Relaxed structures from a DFT study of an adlayer of CN on Al/Sc-terminated Al3Sc(111)

They can include metastable forms and reference structures, such as a clean host or a free molecule. Learned potentials proposed many of the starting structures, and made any amorphous part.

A slab (Al48C8N8Sc16), relaxed in rev-vdW-DF2 with the first 32 atoms held:
80
Lattice="11.5808 0 0 -5.7904 10.0292 0 0 0 25" pbc="T T F"
Sc 0 0 6
Al 2.895 0 6
Sc 5.79 0 6
Al 8.686 0 6
Al -1.448 2.507 6
Al 1.448 2.507 6
Al 4.343 2.507 6
Al 7.238 2.507 6
Sc -2.895 5.015 6
Al 0 5.015 6
Sc 2.895 5.015 6
Al 5.79 5.015 6
Al -4.343 7.522 6
Al -1.448 7.522 6
Al 1.448 7.522 6
Al 4.343 7.522 6
Al 1.448 0.836 8.364
Al 4.343 0.836 8.364
Al 7.238 0.836 8.364
Al 10.133 0.836 8.364
Sc 0 3.343 8.364
Al 2.895 3.343 8.364
Sc 5.79 3.343 8.364
Al 8.686 3.343 8.364
Al -1.448 5.85 8.364
Al 1.448 5.85 8.364
Al 4.343 5.85 8.364
Al 7.238 5.85 8.364
Sc -2.895 8.358 8.364
Al 0 8.358 8.364
Sc 2.895 8.358 8.364
Al 5.79 8.358 8.364
Al 7.269 4.128 10.637
Al -1.546 4.204 10.598
Al 1.407 4.192 10.618
Al -0.054 1.742 10.67
Al 4.241 4.217 10.693
Sc 0.123 6.747 10.733
Al -4.34 9.186 10.67
Al 1.409 9.234 10.726
Sc 8.634 1.59 10.777
Al 5.709 1.778 10.787
Al 2.978 6.717 10.816
Al 4.37 9.147 10.755
Al -1.472 9.23 10.791
Sc 2.776 1.702 11.049
Sc 5.941 6.596 10.988
Al -2.698 6.67 10.97
C 6.96 5.035 12.514
N 7.761 6.266 12.553
Al -0.277 4.701 12.766
Al 9.971 2.639 12.868
Sc 0.119 0.172 12.998
Sc 5.838 0.211 13.118
Al 7.299 2.949 13.066
N 2.551 2.659 13.174
Al 4.258 7.603 13.155
Al -1.094 7.666 13.211
Al 8.703 0.031 13.316
C 1.804 1.566 13.313
Al 4.47 2.753 13.276
Sc 2.446 4.955 13.25
Al 1.572 7.803 13.296
Al -2.913 9.693 13.333
Al 5.258 5.148 13.615
Al 7.027 7.721 13.583
C 0.553 6.146 13.791
N -0.806 6.004 14.21
Sc -2.71 5.339 14.28
Al 0.367 2.368 14.632
C 3.977 0.507 14.825
N 4.713 1.467 14.794
C 9.966 0.347 14.868
C 7.868 3.202 14.983
C 6.325 5.927 15.183
N 10.944 0.857 15.353
C 1.993 4.192 15.429
N 7.252 6.661 15.382
N 1.283 3.375 15.915
N 8.382 3.749 15.9

A slab (Al48C9N9Sc16), relaxed in rev-vdW-DF2 with the first 32 atoms held:
82
Lattice="11.5808 0 0 -5.7904 10.0292 0 0 0 25" pbc="T T F"
Sc 0 0 6
Al 2.895 0 6
Sc 5.79 0 6
Al 8.686 0 6
Al -1.448 2.507 6
Al 1.448 2.507 6
Al 4.343 2.507 6
Al 7.238 2.507 6
Sc -2.895 5.015 6
Al 0 5.015 6
Sc 2.895 5.015 6
Al 5.79 5.015 6
Al -4.343 7.522 6
Al -1.448 7.522 6
Al 1.448 7.522 6
Al 4.343 7.522 6
Al 1.448 0.836 8.364
Al 4.343 0.836 8.364
Al 7.238 0.836 8.364
Al 10.133 0.836 8.364
Sc 0 3.343 8.364
Al 2.895 3.343 8.364
Sc 5.79 3.343 8.364
Al 8.686 3.343 8.364
Al -1.448 5.85 8.364
Al 1.448 5.85 8.364
Al 4.343 5.85 8.364
Al 7.238 5.85 8.364
Sc -2.895 8.358 8.364
Al 0 8.358 8.364
Sc 2.895 8.358 8.364
Al 5.79 8.358 8.364
Al 7.269 4.142 10.636
Al -1.548 4.243 10.579
Al 1.416 4.184 10.609
Sc 8.625 1.611 10.715
Al -0.061 1.752 10.663
Al 4.261 4.221 10.675
Al -4.328 9.186 10.664
Al 4.376 9.164 10.741
Sc 0.131 6.701 10.806
Al 2.981 6.718 10.805
Al -1.419 9.242 10.835
Al 1.4 9.234 10.847
Al 5.718 1.753 10.855
Al -2.721 6.708 10.932
Sc 2.804 1.694 10.993
Sc 5.937 6.623 10.977
C 6.937 5.079 12.492
N 7.747 6.303 12.528
Al 9.811 2.718 12.796
Al -0.309 4.695 12.824
Sc 0.137 0.207 12.967
Al 8.777 0.029 13.098
N 2.514 2.716 13.073
Al 7.207 3.015 13.07
Al -1.115 7.728 13.128
C 1.827 1.556 13.167
Sc 2.406 4.97 13.206
Al 4.265 7.632 13.151
Al 4.433 2.809 13.26
C 0.44 6.393 13.412
Al -2.873 9.748 13.369
Sc 5.901 0.312 13.475
Al 5.233 5.195 13.592
Al 7.033 7.773 13.558
Al 1.735 7.804 13.826
N -0.871 6.08 14.11
Al 0.58 2.659 14.312
Sc -2.727 5.379 14.257
C 9.947 0.722 14.606
C 3.789 0.722 14.923
N 4.437 1.73 14.91
N -0.702 1.37 15.035
C 7.805 3.238 14.989
C 6.302 5.983 15.155
N 7.233 6.712 15.347
C 1.133 8.903 15.374
C 1.602 3.846 15.515
N 2.361 4.74 15.617
N 0.697 9.925 15.775
N 8.342 3.787 15.888

A slab (Al48C9N9Sc16), relaxed in rev-vdW-DF2 with the first 32 atoms held:
82
Lattice="11.5808 0 0 -5.7904 10.0292 0 0 0 25" pbc="T T F"
Sc 0 0 6
Al 2.895 0 6
Sc 5.79 0 6
Al 8.686 0 6
Al -1.448 2.507 6
Al 1.448 2.507 6
Al 4.343 2.507 6
Al 7.238 2.507 6
Sc -2.895 5.015 6
Al 0 5.015 6
Sc 2.895 5.015 6
Al 5.79 5.015 6
Al -4.343 7.522 6
Al -1.448 7.522 6
Al 1.448 7.522 6
Al 4.343 7.522 6
Al 1.448 0.836 8.364
Al 4.343 0.836 8.364
Al 7.238 0.836 8.364
Al 10.133 0.836 8.364
Sc 0 3.343 8.364
Al 2.895 3.343 8.364
Sc 5.79 3.343 8.364
Al 8.686 3.343 8.364
Al -1.448 5.85 8.364
Al 1.448 5.85 8.364
Al 4.343 5.85 8.364
Al 7.238 5.85 8.364
Sc -2.895 8.358 8.364
Al 0 8.358 8.364
Sc 2.895 8.358 8.364
Al 5.79 8.358 8.364
Al -1.565 4.233 10.593
Al 1.428 4.198 10.603
Al 7.268 4.185 10.629
Al -4.334 9.204 10.625
Sc 8.655 1.652 10.712
Al -0.053 1.795 10.72
Al 4.273 4.238 10.668
Al 4.358 9.163 10.727
Al 5.746 1.775 10.814
Sc 0.125 6.703 10.796
Al 2.987 6.714 10.792
Al -1.393 9.226 10.81
Al 1.446 9.233 10.816
Sc 2.816 1.699 10.962
Al -2.725 6.694 11.013
Sc 5.954 6.643 11.063
C 6.95 5.078 12.542
N 7.742 6.31 12.633
Al -0.314 4.627 12.789
Sc 0.164 0.122 12.963
Al 9.966 2.438 13.042
N 2.55 2.686 13.029
Al 7.283 2.982 12.999
Al 2.941 9.994 13.034
C 1.782 1.614 13.159
Sc 2.411 4.928 13.208
Al 4.228 7.622 13.176
Al -1.112 7.66 13.161
Al -2.863 9.695 13.224
Sc 5.875 0.246 13.291
Al 4.451 2.776 13.26
C 0.457 6.309 13.449
Al 5.227 5.176 13.613
Al 7.041 7.756 13.827
Al 1.737 7.741 13.928
N -0.853 6.003 14.116
Sc -2.71 5.295 14.278
Al 0.37 2.163 14.664
C 3.821 0.649 14.754
N 4.547 1.602 14.866
C 7.85 3.118 14.928
C 6.3 5.908 15.204
C 0.754 9.191 15.211
C -5.242 9.279 15.352
N 0.364 0.423 15.496
C 1.386 3.615 15.525
N 2.14 4.512 15.499
N 7.307 6.507 15.46
N 1.283 8.315 15.826
N 8.352 3.643 15.864

A slab (Al48C9N9Sc16), relaxed in rev-vdW-DF2 with the first 32 atoms held:
82
Lattice="11.5808 0 0 -5.7904 10.0292 0 0 0 25" pbc="T T F"
Sc 0 0 6
Al 2.895 0 6
Sc 5.79 0 6
Al 8.686 0 6
Al -1.448 2.507 6
Al 1.448 2.507 6
Al 4.343 2.507 6
Al 7.238 2.507 6
Sc -2.895 5.015 6
Al 0 5.015 6
Sc 2.895 5.015 6
Al 5.79 5.015 6
Al -4.343 7.522 6
Al -1.448 7.522 6
Al 1.448 7.522 6
Al 4.343 7.522 6
Al 1.448 0.836 8.364
Al 4.343 0.836 8.364
Al 7.238 0.836 8.364
Al 10.133 0.836 8.364
Sc 0 3.343 8.364
Al 2.895 3.343 8.364
Sc 5.79 3.343 8.364
Al 8.686 3.343 8.364
Al -1.448 5.85 8.364
Al 1.448 5.85 8.364
Al 4.343 5.85 8.364
Al 7.238 5.85 8.364
Sc -2.895 8.358 8.364
Al 0 8.358 8.364
Sc 2.895 8.358 8.364
Al 5.79 8.358 8.364
Al 7.264 4.142 10.631
Al -1.542 4.223 10.6
Al 1.404 4.182 10.593
Sc 8.636 1.615 10.739
Al -0.056 1.746 10.654
Al 4.261 4.211 10.668
Al -4.323 9.183 10.668
Al 4.375 9.162 10.742
Sc 0.139 6.718 10.779
Al 2.984 6.721 10.778
Al -1.42 9.238 10.829
Al 1.391 9.244 10.831
Al 5.717 1.752 10.871
Al -2.709 6.692 10.944
Sc 2.786 1.692 11.032
Sc 5.941 6.612 10.987
C 6.958 5.065 12.503
N 7.764 6.293 12.546
Al 9.922 2.655 12.834
Al -0.288 4.687 12.797
Sc 0.135 0.188 12.965
Al 8.755 0.011 13.113
N 2.477 2.736 13.078
Al 7.266 2.994 13.055
Sc 2.456 4.992 13.137
Al 4.263 7.609 13.138
Al -1.103 7.706 13.133
C 1.762 1.625 13.239
Al 4.412 2.805 13.27
Al -2.888 9.752 13.387
Sc 5.884 0.296 13.496
C 0.471 6.326 13.468
Al 5.253 5.179 13.601
Al 7.044 7.758 13.578
Al 1.719 7.797 13.809
N -0.856 6.058 14.117
Sc -2.715 5.368 14.278
Al 0.355 2.428 14.569
C 9.927 0.392 14.734
C 3.776 0.744 14.911
N 4.439 1.744 14.926
C 7.845 3.209 14.977
N 10.875 0.937 15.243
C 6.315 5.968 15.164
C 1.891 4.276 15.298
N 7.248 6.69 15.374
C 1.106 8.861 15.38
N 0.647 9.867 15.796
N 1.246 3.454 15.862
N 8.364 3.759 15.886

A slab (Al48C9N9Sc16), relaxed in rev-vdW-DF2 with the first 32 atoms held:
82
Lattice="11.5808 0 0 -5.7904 10.0292 0 0 0 25" pbc="T T F"
Sc 0 0 6
Al 2.895 0 6
Sc 5.79 0 6
Al 8.686 0 6
Al -1.448 2.507 6
Al 1.448 2.507 6
Al 4.343 2.507 6
Al 7.238 2.507 6
Sc -2.895 5.015 6
Al 0 5.015 6
Sc 2.895 5.015 6
Al 5.79 5.015 6
Al -4.343 7.522 6
Al -1.448 7.522 6
Al 1.448 7.522 6
Al 4.343 7.522 6
Al 1.448 0.836 8.364
Al 4.343 0.836 8.364
Al 7.238 0.836 8.364
Al 10.133 0.836 8.364
Sc 0 3.343 8.364
Al 2.895 3.343 8.364
Sc 5.79 3.343 8.364
Al 8.686 3.343 8.364
Al -1.448 5.85 8.364
Al 1.448 5.85 8.364
Al 4.343 5.85 8.364
Al 7.238 5.85 8.364
Sc -2.895 8.358 8.364
Al 0 8.358 8.364
Sc 2.895 8.358 8.364
Al 5.79 8.358 8.364
Al 7.275 4.14 10.636
Al -1.541 4.245 10.581
Al 1.409 4.181 10.613
Sc 8.627 1.604 10.721
Al -0.06 1.749 10.665
Al 4.257 4.215 10.673
Al -4.335 9.183 10.668
Al 5.718 1.766 10.809
Sc 0.131 6.713 10.818
Al 2.977 6.709 10.8
Al -1.429 9.231 10.822
Al 1.414 9.227 10.799
Al 4.367 9.16 10.753
Al -2.726 6.697 10.929
Sc 2.803 1.689 11.017
Sc 5.929 6.616 10.984
C 6.936 5.066 12.493
N 7.739 6.297 12.53
Al 9.825 2.719 12.791
Al -0.293 4.713 12.829
Sc 0.129 0.204 12.977
Al 8.718 0.005 13.146
N 2.539 2.687 13.106
Al 7.21 2.99 13.066
Al -1.141 7.712 13.131
C 1.831 1.54 13.206
Sc 2.424 4.938 13.195
Al 4.24 7.62 13.155
Sc 5.852 0.268 13.298
Al 4.454 2.791 13.28
C 0.446 6.431 13.412
Al -2.888 9.729 13.388
Al 5.236 5.182 13.594
Al 7.013 7.758 13.566
N -0.868 6.079 14.116
Al 1.79 7.723 14.056
Al 0.561 2.655 14.318
Sc -2.723 5.372 14.252
C 9.93 0.695 14.633
C 3.867 0.672 14.904
N 4.548 1.661 14.91
N -0.722 1.354 15.046
C 7.806 3.235 14.983
C 6.299 5.977 15.154
C 0.738 9.229 15.229
N 7.235 6.694 15.36
C 1.581 3.852 15.511
N 2.353 4.735 15.612
N 8.337 3.786 15.885
N 1.266 8.375 15.875

A slab (Al48C10N10Sc16), relaxed in rev-vdW-DF2 with the first 32 atoms held:
84
Lattice="11.5808 0 0 -5.7904 10.0292 0 0 0 25" pbc="T T F"
Sc 0 0 6
Al 2.895 0 6
Sc 5.79 0 6
Al 8.686 0 6
Al -1.448 2.507 6
Al 1.448 2.507 6
Al 4.343 2.507 6
Al 7.238 2.507 6
Sc -2.895 5.015 6
Al 0 5.015 6
Sc 2.895 5.015 6
Al 5.79 5.015 6
Al -4.343 7.522 6
Al -1.448 7.522 6
Al 1.448 7.522 6
Al 4.343 7.522 6
Al 1.448 0.836 8.364
Al 4.343 0.836 8.364
Al 7.238 0.836 8.364
Al 10.133 0.836 8.364
Sc 0 3.343 8.364
Al 2.895 3.343 8.364
Sc 5.79 3.343 8.364
Al 8.686 3.343 8.364
Al -1.448 5.85 8.364
Al 1.448 5.85 8.364
Al 4.343 5.85 8.364
Al 7.238 5.85 8.364
Sc -2.895 8.358 8.364
Al 0 8.358 8.364
Sc 2.895 8.358 8.364
Al 5.79 8.358 8.364
Al 7.284 4.149 10.649
Al -1.524 4.221 10.618
Al 1.406 4.192 10.624
Al -0.067 1.767 10.655
Al 4.251 4.197 10.661
Al -4.333 9.179 10.659
Al 4.392 9.195 10.662
Sc 8.625 1.591 10.781
Al 5.708 1.758 10.822
Sc 0.118 6.729 10.799
Al 2.956 6.683 10.787
Al -1.442 9.222 10.815
Al 1.391 9.227 10.771
Al -2.726 6.657 10.939
Sc 2.774 1.671 11.047
Sc 5.933 6.597 10.976
C 7.015 5.05 12.57
N 7.809 6.284 12.611
Al -0.266 4.744 12.841
Sc 0.09 0.208 12.941
Al 9.944 2.653 12.853
Al 4.272 7.726 12.927
N 2.49 2.698 13.114
Al 7.249 2.966 13.057
Al -1.207 7.679 13.114
Al 4.427 2.743 13.235
Sc 2.442 4.918 13.232
Al 2.864 9.94 13.239
Sc 5.799 0.228 13.31
C 1.743 1.612 13.267
Al 5.227 5.134 13.391
C 0.441 6.484 13.437
Al -2.959 9.733 13.387
Al 6.962 7.74 13.556
N -0.875 6.08 14.135
Al 1.715 7.69 14.348
Sc -2.685 5.321 14.386
Al 0.251 2.327 14.613
C 9.912 0.219 14.823
C 3.811 0.7 14.853
N 4.525 1.667 14.907
N 4.254 5.955 14.914
C 7.843 3.113 14.965
C 3.283 6.643 15.099
N 10.881 0.76 15.288
C 1.613 4.17 15.259
C 0.445 9.172 15.302
C 7.233 6.942 15.379
N 1.069 3.365 15.944
N 8.451 3.544 15.882
N 0.831 8.331 16.05
N 7.864 6.407 16.211

A slab (Al48C10N10Sc16), relaxed in rev-vdW-DF2 with the first 32 atoms held:
84
Lattice="11.5808 0 0 -5.7904 10.0292 0 0 0 25" pbc="T T F"
Sc 0 0 6
Al 2.895 0 6
Sc 5.79 0 6
Al 8.686 0 6
Al -1.448 2.507 6
Al 1.448 2.507 6
Al 4.343 2.507 6
Al 7.238 2.507 6
Sc -2.895 5.015 6
Al 0 5.015 6
Sc 2.895 5.015 6
Al 5.79 5.015 6
Al -4.343 7.522 6
Al -1.448 7.522 6
Al 1.448 7.522 6
Al 4.343 7.522 6
Al 1.448 0.836 8.364
Al 4.343 0.836 8.364
Al 7.238 0.836 8.364
Al 10.133 0.836 8.364
Sc 0 3.343 8.364
Al 2.895 3.343 8.364
Sc 5.79 3.343 8.364
Al 8.686 3.343 8.364
Al -1.448 5.85 8.364
Al 1.448 5.85 8.364
Al 4.343 5.85 8.364
Al 7.238 5.85 8.364
Sc -2.895 8.358 8.364
Al 0 8.358 8.364
Sc 2.895 8.358 8.364
Al 5.79 8.358 8.364
Al 7.266 4.145 10.608
Al -1.535 4.246 10.566
Al 1.428 4.177 10.589
Sc 8.634 1.62 10.695
Al -0.052 1.756 10.732
Al 4.278 4.232 10.68
Al -4.355 9.225 10.668
Al 5.725 1.77 10.798
Sc 0.147 6.708 10.822
Al 2.985 6.72 10.77
Al -1.439 9.23 10.831
Al 1.397 9.248 10.766
Al 4.388 9.181 10.785
Al -2.706 6.681 10.888
Sc 2.827 1.702 11.025
Sc 5.937 6.653 11.082
C 6.976 5.031 12.47
N 7.83 6.22 12.499
Al 9.844 2.672 12.845
Al -0.241 4.678 12.785
Al 7.222 2.961 13.019
Al 2.856 9.994 13.029
Sc 0.165 0.184 13.138
N 2.57 2.681 13.113
Sc 2.472 4.971 13.131
Al -1.151 7.702 13.129
C 1.851 1.544 13.236
Sc 5.836 0.267 13.298
Al 4.466 2.798 13.32
Al 4.223 7.573 13.326
C 0.442 6.427 13.365
Al -2.827 9.749 13.401
Al 5.298 5.169 13.595
Al -4.369 7.698 13.554
Al 1.736 7.727 14.035
N -0.848 6.048 14.065
Sc -2.664 5.27 14.225
C 9.728 0.968 14.312
Al 0.639 2.733 14.332
N -0.951 1.714 14.711
C 3.905 0.687 14.921
C 7.79 3.175 14.944
C 5.137 8.524 14.869
N 4.571 1.685 14.955
C 6.425 5.944 15.104
C 0.7 9.212 15.233
C 1.94 4.294 15.325
N 7.397 6.615 15.305
N 5.969 9.21 15.375
N 8.319 3.714 15.855
N 1.213 8.345 15.874
N 1.404 3.436 15.951

A slab (Al48C10N10Sc16), relaxed in rev-vdW-DF2 with the first 32 atoms held:
84
Lattice="11.5808 0 0 -5.7904 10.0292 0 0 0 25" pbc="T T F"
Sc 0 0 6
Al 2.895 0 6
Sc 5.79 0 6
Al 8.686 0 6
Al -1.448 2.507 6
Al 1.448 2.507 6
Al 4.343 2.507 6
Al 7.238 2.507 6
Sc -2.895 5.015 6
Al 0 5.015 6
Sc 2.895 5.015 6
Al 5.79 5.015 6
Al -4.343 7.522 6
Al -1.448 7.522 6
Al 1.448 7.522 6
Al 4.343 7.522 6
Al 1.448 0.836 8.364
Al 4.343 0.836 8.364
Al 7.238 0.836 8.364
Al 10.133 0.836 8.364
Sc 0 3.343 8.364
Al 2.895 3.343 8.364
Sc 5.79 3.343 8.364
Al 8.686 3.343 8.364
Al -1.448 5.85 8.364
Al 1.448 5.85 8.364
Al 4.343 5.85 8.364
Al 7.238 5.85 8.364
Sc -2.895 8.358 8.364
Al 0 8.358 8.364
Sc 2.895 8.358 8.364
Al 5.79 8.358 8.364
Al 7.278 4.138 10.632
Al -1.529 4.222 10.61
Al 1.377 4.182 10.604
Al -0.069 1.747 10.662
Al 4.261 4.216 10.668
Al 2.985 6.705 10.747
Al -4.328 9.187 10.665
Al 4.374 9.151 10.739
Sc 8.633 1.578 10.8
Al 5.715 1.771 10.808
Sc 0.144 6.735 10.786
Al -1.432 9.233 10.81
Al 1.397 9.238 10.777
Sc 2.778 1.689 11.027
Sc 5.956 6.611 10.977
Al -2.698 6.68 10.953
C 6.933 5.064 12.501
N 7.753 6.29 12.539
Al -0.292 4.766 12.838
Al 9.923 2.69 12.857
Sc 0.092 0.19 12.967
N 2.48 2.723 13.066
Al 7.244 2.998 13.055
Sc 2.446 4.975 13.109
Al 4.205 7.595 13.073
Al -1.094 7.711 13.134
C 1.746 1.62 13.231
Sc 5.798 0.282 13.293
Al 4.41 2.832 13.256
Al 2.856 9.864 13.286
Al -2.94 9.743 13.376
C 0.519 6.419 13.546
Al 5.229 5.213 13.615
Al 6.999 7.746 13.567
N -0.859 6.095 14.148
Sc -2.719 5.404 14.285
Al 0.353 2.432 14.57
Al 1.714 7.67 14.597
C 9.919 0.36 14.784
C 3.818 0.732 14.853
N 4.514 1.713 14.872
C 7.821 3.234 14.975
C 0.098 9.026 15.148
N 10.869 0.942 15.238
C 6.293 6.019 15.167
C 1.906 4.245 15.276
N 7.258 6.694 15.377
N 1.272 3.43 15.862
N 8.365 3.783 15.87
C 3.098 7.31 15.953
N 0.286 8.26 16.038
N 4.04 7.133 16.623

A slab (Al48C12N12Sc16), relaxed in rev-vdW-DF2 with the first 32 atoms held:
88
Lattice="11.5808 0 0 -5.7904 10.0292 0 0 0 25" pbc="T T F"
Sc 0 0 6
Al 2.895 0 6
Sc 5.79 0 6
Al 8.686 0 6
Al -1.448 2.507 6
Al 1.448 2.507 6
Al 4.343 2.507 6
Al 7.238 2.507 6
Sc -2.895 5.015 6
Al 0 5.015 6
Sc 2.895 5.015 6
Al 5.79 5.015 6
Al -4.343 7.522 6
Al -1.448 7.522 6
Al 1.448 7.522 6
Al 4.343 7.522 6
Al 1.448 0.836 8.364
Al 4.343 0.836 8.364
Al 7.238 0.836 8.364
Al 10.133 0.836 8.364
Sc 0 3.343 8.364
Al 2.895 3.343 8.364
Sc 5.79 3.343 8.364
Al 8.686 3.343 8.364
Al -1.448 5.85 8.364
Al 1.448 5.85 8.364
Al 4.343 5.85 8.364
Al 7.238 5.85 8.364
Sc -2.895 8.358 8.364
Al 0 8.358 8.364
Sc 2.895 8.358 8.364
Al 5.79 8.358 8.364
Al 7.299 4.145 10.548
Al 5.669 1.714 10.615
Al -0.065 1.757 10.608
Al -4.286 9.193 10.611
Al 1.475 9.209 10.633
Al -1.508 4.189 10.709
Al 4.233 4.23 10.706
Al 1.314 4.254 10.733
Sc 8.631 1.604 10.785
Al 2.946 6.655 10.846
Al 4.338 9.161 10.803
Al -1.494 9.372 10.77
Al -2.742 6.638 10.955
Sc 5.953 6.629 10.976
Sc 2.771 1.818 11.311
Sc -0.037 6.886 11.262
C 6.86 4.98 12.377
C -1.484 8.165 12.418
N 7.87 6.007 12.573
Al 6.636 2.998 12.835
Sc 0.396 0.295 12.892
Sc 6.095 0.181 13.046
C 8 1.604 13.143
Al -0.247 4.701 13.071
Al 1.874 7.632 13.123
Al 9.904 2.548 13.181
Al 4.539 7.682 13.232
Al -4.135 7.679 13.303
Al 3.057 9.871 13.297
N 2.943 2.575 13.351
Sc 2.549 4.722 13.421
C 2.11 1.463 13.465
Al 5.277 5.248 13.603
N -2.328 8.318 13.616
N 8.181 2.768 14.003
Al -0.837 7.146 14.14
Al 4.567 2.804 14.26
Sc 8.429 4.708 14.363
C 10.38 0.142 14.51
N -0.746 1.462 14.454
Al 0.746 2.543 14.529
C 5.366 8.987 14.55
Al -3.193 9.827 14.521
N -4.809 8.909 14.554
N 2.195 6.71 14.783
C 0.071 8.663 15.101
C 6.342 5.772 15.216
N 0.469 9.755 15.285
C 2.068 3.885 15.577
C -1.238 5.904 15.694
C 4.164 1.59 15.847
N 7.214 6.113 15.929
N 3.512 0.615 15.97
C 2.331 6.503 15.951
N -1.757 4.952 16.156
N 1.506 3.084 16.257

A slab (Al48C12N12Sc16), relaxed in rev-vdW-DF2 with the first 32 atoms held:
88
Lattice="11.5808 0 0 -5.7904 10.0292 0 0 0 25" pbc="T T F"
Sc 0 0 6
Al 2.895 0 6
Sc 5.79 0 6
Al 8.686 0 6
Al -1.448 2.507 6
Al 1.448 2.507 6
Al 4.343 2.507 6
Al 7.238 2.507 6
Sc -2.895 5.015 6
Al 0 5.015 6
Sc 2.895 5.015 6
Al 5.79 5.015 6
Al -4.343 7.522 6
Al -1.448 7.522 6
Al 1.448 7.522 6
Al 4.343 7.522 6
Al 1.448 0.836 8.364
Al 4.343 0.836 8.364
Al 7.238 0.836 8.364
Al 10.133 0.836 8.364
Sc 0 3.343 8.364
Al 2.895 3.343 8.364
Sc 5.79 3.343 8.364
Al 8.686 3.343 8.364
Al -1.448 5.85 8.364
Al 1.448 5.85 8.364
Al 4.343 5.85 8.364
Al 7.238 5.85 8.364
Sc -2.895 8.358 8.364
Al 0 8.358 8.364
Sc 2.895 8.358 8.364
Al 5.79 8.358 8.364
Al 5.678 1.709 10.63
Al -0.072 1.759 10.624
Al 7.298 4.146 10.57
Al -4.292 9.214 10.553
Al 1.489 9.191 10.643
Al -1.519 4.204 10.715
Al 1.286 4.248 10.66
Al 4.266 4.229 10.689
Sc 8.624 1.585 10.796
Al 2.949 6.664 10.796
Al 4.36 9.143 10.85
Al -1.501 9.37 10.809
Sc 5.967 6.63 11.036
Al -2.728 6.708 10.997
Sc 2.782 1.828 11.279
Sc -0.009 6.894 11.296
C 6.9 5.003 12.429
C -1.441 8.167 12.467
N 7.865 6.073 12.568
Sc 0.486 0.232 12.879
Al 6.685 2.974 12.87
Sc 6.105 0.134 13.057
C 8.06 1.561 13.133
Al 9.979 2.505 13.129
Al -0.215 4.704 13.057
Sc 2.612 4.718 13.109
Al 1.951 7.556 13.171
Al 4.599 7.694 13.331
C 2.24 1.388 13.398
Al 3.089 9.837 13.421
N 2.836 2.668 13.455
Al 5.264 5.213 13.61
N -2.22 8.311 13.714
Al -3.947 7.496 13.759
N 8.255 2.721 13.995
Al 4.557 2.816 14.247
Al -0.709 7.15 14.192
Sc 8.557 4.653 14.283
N -0.596 1.469 14.36
Al 0.917 2.604 14.433
C 10.485 0.175 14.526
Al -3.076 9.866 14.541
N -4.71 8.971 14.586
C 5.462 9.016 14.61
N 2.195 6.25 14.746
C 6.366 5.822 15.199
C 0.195 8.669 15.166
N 0.527 9.79 15.319
N 7.414 6.355 15.408
C -1.17 5.889 15.715
C 4.163 1.668 15.884
C 2.125 6.539 15.907
N 3.572 0.658 16.022
N 1.403 3.029 16.145
N -1.777 4.977 16.148
C 1.664 3.412 17.233

A slab (Al48C12N12Sc16), relaxed in rev-vdW-DF2 with the first 32 atoms held:
88
Lattice="11.5808 0 0 -5.7904 10.0292 0 0 0 25" pbc="T T F"
Sc 0 0 6
Al 2.895 0 6
Sc 5.79 0 6
Al 8.686 0 6
Al -1.448 2.507 6
Al 1.448 2.507 6
Al 4.343 2.507 6
Al 7.238 2.507 6
Sc -2.895 5.015 6
Al 0 5.015 6
Sc 2.895 5.015 6
Al 5.79 5.015 6
Al -4.343 7.522 6
Al -1.448 7.522 6
Al 1.448 7.522 6
Al 4.343 7.522 6
Al 1.448 0.836 8.364
Al 4.343 0.836 8.364
Al 7.238 0.836 8.364
Al 10.133 0.836 8.364
Sc 0 3.343 8.364
Al 2.895 3.343 8.364
Sc 5.79 3.343 8.364
Al 8.686 3.343 8.364
Al -1.448 5.85 8.364
Al 1.448 5.85 8.364
Al 4.343 5.85 8.364
Al 7.238 5.85 8.364
Sc -2.895 8.358 8.364
Al 0 8.358 8.364
Sc 2.895 8.358 8.364
Al 5.79 8.358 8.364
Al -0.067 1.835 10.602
Al 7.311 4.096 10.633
Al -4.343 9.16 10.576
Sc 8.709 1.591 10.685
Al 4.274 4.216 10.662
Al -1.485 4.258 10.666
Al 1.327 4.258 10.69
Al 1.438 9.237 10.672
Al -1.52 9.33 10.675
Al 5.745 1.689 10.805
Al 2.974 6.629 10.829
Al 4.343 9.102 10.774
Sc 2.762 1.758 11.026
Sc 5.992 6.576 11.063
Al -2.709 6.731 11.103
Sc 0.013 6.856 11.174
C -1.544 8.156 12.353
C 7.058 4.921 12.54
N 7.946 6.041 12.675
Sc 0.264 0.294 12.803
Al 7.337 2.68 12.864
N 2.794 2.597 13.047
Al 9.942 2.589 12.997
Sc -0.112 9.777 13.049
Al -0.258 4.745 13.065
Al 1.888 7.631 13.078
C 1.967 1.523 13.234
Al 2.896 10.025 13.17
Al 4.655 2.647 13.26
Sc 2.594 4.71 13.321
Al 4.519 7.687 13.254
Al 5.339 5.105 13.528
N -2.309 8.373 13.645
Al -4.084 7.561 13.709
Al -0.845 7.156 14.149
Al -3.25 9.962 14.344
C 10.263 0.196 14.438
N -0.849 1.511 14.402
Al 0.673 2.562 14.453
Sc 8.533 4.772 14.517
N -4.87 9.065 14.537
C 5.289 9.064 14.522
N 2.267 6.63 14.7
C 7.337 2.7 14.845
C 4.531 1.502 14.943
C 0.236 8.572 15.115
C 6.25 5.849 15.2
C 2.229 3.751 15.446
N 7.256 6.463 15.41
N 0.87 9.532 15.368
N 3.83 0.723 15.496
C -1.241 6.052 15.8
N 7.522 3.212 15.898
C 2.481 6.396 15.852
N 1.674 2.917 16.09
N -1.719 5.121 16.341
